Relaxed structures: K(110) on Ta-ended Ta2N(0001) (ε-Fe2N structure)

The metal film is strained to fit the substrate, and the learned potential PET-MAD placed it. DFT then relaxed the substrate's upper half and the film's two nearest planes, with the rest of the film rigid.

The strained film alone (24 K atoms), relaxed in r2SCAN+rVV10:
24
Lattice="7.9184 4.5717 0 -10.5579 9.1434 0 0 0 33.9223" pbc="T T F"
K -0.95 1.669 17.039
K 2.687 4.401 17.015
K -0.761 7.481 17.022
K -4.37 10.427 17.042
K -4.432 4.794 17.068
K -8.018 7.785 17.068
K 2.525 1.538 20.777
K -0.994 4.575 20.762
K -4.519 7.626 20.818
K 6.503 3.797 20.935
K 2.98 6.843 20.936
K -0.533 9.895 20.946
K -1.254 1.902 24.689
K 2.705 4.188 24.689
K -4.774 4.95 24.689
K -0.814 7.236 24.689
K -8.293 7.998 24.689
K -4.334 10.284 24.689
K 2.485 1.521 28.437
K 6.444 3.807 28.437
K -1.034 4.569 28.437
K 2.925 6.855 28.437
K -4.554 7.617 28.437
K -0.594 9.903 28.437

The substrate's slab alone (30 N and 60 Ta atoms), relaxed in r2SCAN+rVV10:
90
Lattice="7.9184 4.5717 0 -10.5579 9.1434 0 0 0 33.9223" pbc="T T F"
N 2.64 1.524 5.5
N 0.001 3.048 5.5
N 5.28 3.048 5.5
N -5.279 6.095 5.5
N 0 6.095 5.5
N 5.279 6.095 5.5
N -7.918 7.62 5.5
N -2.639 7.62 5.5
N 2.64 7.62 5.5
N -2.639 10.667 5.5
Ta 0.903 1.564 6.427
Ta -1.736 3.007 6.427
Ta 3.543 3.007 6.427
Ta -4.445 4.572 6.427
Ta 0.834 4.572 6.427
Ta 6.113 4.572 6.427
Ta -7.015 6.136 6.427
Ta -1.736 6.136 6.427
Ta 3.543 6.136 6.427
Ta -4.375 7.578 6.427
Ta 0.903 7.578 6.427
Ta -7.084 9.143 6.427
Ta -1.805 9.143 6.427
Ta -4.376 10.707 6.427
Ta -1.736 12.15 6.427
N 0 0 7.675
N -2.639 4.571 7.675
N 2.64 4.571 7.675
N -5.279 9.143 7.675
N 0 9.143 7.675
Ta -0.879 1.523 8.859
Ta -3.519 3.049 8.859
Ta 1.76 3.049 8.859
Ta -0.881 4.572 8.859
Ta 4.398 4.572 8.859
Ta -3.519 6.095 8.859
Ta 1.76 6.095 8.859
Ta -6.158 7.62 8.859
Ta -0.879 7.62 8.859
Ta -8.799 9.143 8.859
Ta -3.52 9.143 8.859
Ta 1.759 9.143 8.859
Ta -6.158 10.667 8.859
Ta -0.88 10.667 8.859
Ta -3.519 12.192 8.859
N 2.639 1.524 10.122
N 0 3.047 10.121
N 5.279 3.047 10.121
N -5.279 6.096 10.122
N 0 6.096 10.122
N 5.279 6.096 10.122
N -7.919 7.619 10.121
N -2.64 7.619 10.121
N 2.639 7.619 10.121
N -2.64 10.668 10.122
Ta 0.874 1.512 11.361
Ta -1.765 3.058 11.36
Ta 3.514 3.058 11.36
Ta -4.387 4.572 11.357
Ta 0.892 4.572 11.357
Ta 6.171 4.572 11.357
Ta -1.766 6.084 11.361
Ta 3.513 6.084 11.361
Ta -4.405 7.63 11.36
Ta 0.874 7.63 11.36
Ta -7.026 9.143 11.357
Ta -1.747 9.143 11.357
Ta -4.405 10.656 11.361
Ta 0.874 10.656 11.361
Ta -1.765 12.201 11.36
N -2.642 4.569 12.604
N 2.636 4.57 12.604
N 7.915 4.57 12.604
N -5.282 9.141 12.604
N -0.003 9.141 12.604
Ta -0.928 1.589 13.725
Ta 1.71 2.97 13.719
Ta -0.803 4.568 13.729
Ta 4.476 4.568 13.729
Ta -3.567 6.161 13.725
Ta 1.712 6.161 13.725
Ta -6.208 7.541 13.719
Ta -0.93 7.541 13.719
Ta 4.349 7.541 13.719
Ta -8.722 9.14 13.729
Ta -3.442 9.139 13.729
Ta 1.836 9.14 13.729
Ta -6.207 10.733 13.725
Ta -0.928 10.733 13.725
Ta -3.569 12.113 13.719

The strained film alone (24 K atoms), relaxed in r2SCAN+rVV10:
24
Lattice="7.9184 4.5717 0 -10.5579 9.1434 0 0 0 33.9223" pbc="T T F"
K -1.267 1.85 15.989
K 2.692 4.136 15.989
K -4.786 4.898 15.989
K -0.827 7.184 15.989
K -8.306 7.946 15.989
K -4.346 10.231 15.989
K 2.472 1.469 19.738
K 6.431 3.755 19.738
K -1.047 4.517 19.738
K 2.912 6.803 19.738
K -4.566 7.565 19.738
K -0.607 9.851 19.738
K -1.267 1.85 23.486
K 2.692 4.136 23.486
K -4.786 4.898 23.486
K -0.827 7.184 23.486
K -8.306 7.946 23.486
K -4.346 10.231 23.486
K 2.472 1.469 27.235
K 6.431 3.755 27.235
K -1.047 4.517 27.235
K 2.912 6.803 27.235
K -4.566 7.565 27.235
K -0.607 9.851 27.235
